Relaxed point defects in SnCd2Se4 (I-4)

Each is one defect in a periodic cell, named by the atoms that it adds and removes. Nearby atoms may have rearranged, and its site needn't be the most stable one. Unless it was free, the lattice is the bulk crystal's, which may come from another functional.

One interstitial Cu atom (Cd16CuSe32Sn8), relaxed in r2SCAN+rVV10 with the lattice free:
57
Lattice="-11.7133 0 0.0001 0 -11.7133 0 17.57 17.5699 11.6531" pbc="T T T"
Cd -2.975 -8.787 -0.001
Sn -0.07 -5.86 0.002
Sn -5.884 -5.83 0.002
Cd -2.979 -2.904 -0.001
Se -7.443 -1.369 1.537
Se 1.489 1.392 1.537
Se -7.474 -7.066 1.588
Se -1.652 -7.099 1.581
Se -4.302 -4.592 1.581
Se 1.52 -4.625 1.588
Se -1.632 -1.235 1.598
Se -4.322 1.258 1.599
Cd -0.101 -2.976 2.858
Cu 2.88 0.011 2.924
Cd -5.853 2.998 2.858
Cd -5.847 -2.969 2.99
Cd -0.107 2.992 2.99
Se 4.126 -4.501 4.25
Se 1.633 4.523 4.25
Se -1.724 -4.52 4.267
Se 1.499 -1.379 4.311
Se -4.198 -1.349 4.26
Se -1.756 1.371 4.26
Se 4.26 1.402 4.311
Se -4.23 4.543 4.267
Sn 8.721 2.961 5.846
Cd -0.035 5.87 5.849
Cd 5.795 5.866 5.849
Sn 8.751 8.775 5.846
Cd 5.888 -0.045 5.897
Cd -0.128 0.067 5.897
Sn 2.851 2.951 5.859
Sn 2.908 8.785 5.859
Se 1.295 1.682 7.441
Se 7.164 1.701 7.437
Se 4.453 4.189 7.424
Se 10.319 4.193 7.416
Se 1.306 7.547 7.424
Se 7.154 7.543 7.416
Se 10.309 10.035 7.437
Se 4.464 10.054 7.441
Cd 8.736 5.868 8.733
Cd 2.88 5.868 8.751
Cd 2.88 11.725 8.769
Cd 8.736 11.725 8.751
Se 7.065 4.284 10.06
Se 12.914 4.294 10.078
Se 4.559 7.442 10.078
Se 10.407 7.452 10.06
Se 12.918 10.142 10.085
Se 7.047 10.152 10.064
Se 4.554 13.307 10.085
Se 10.426 13.297 10.064
Sn 11.676 5.896 11.642
Cd 8.792 8.876 11.604
Cd 8.68 14.573 11.604
Sn 17.51 17.553 11.642
